Relaxed structures from a DFT study of F on O's site in LaAlO3 (R-3c)

They can include metastable forms, forms that only their symmetry keeps from distorting, and reference structures, such as a clean host or a free molecule. Many lattices were held, and may come from another functional. Learned potentials proposed many of the starting structures, and made any amorphous part.

The perfect crystal (LaAlO3), relaxed in r2SCAN with the lattice held:
{"group": "R-3c", "cell": {"a": 5.369, "c": 13.111}, "sites": [["Al", "6b", 0, 0, 0], ["La", "6a", 0, 0, 0.25], ["O", "18e", 0, 0.47, 0.75]]}
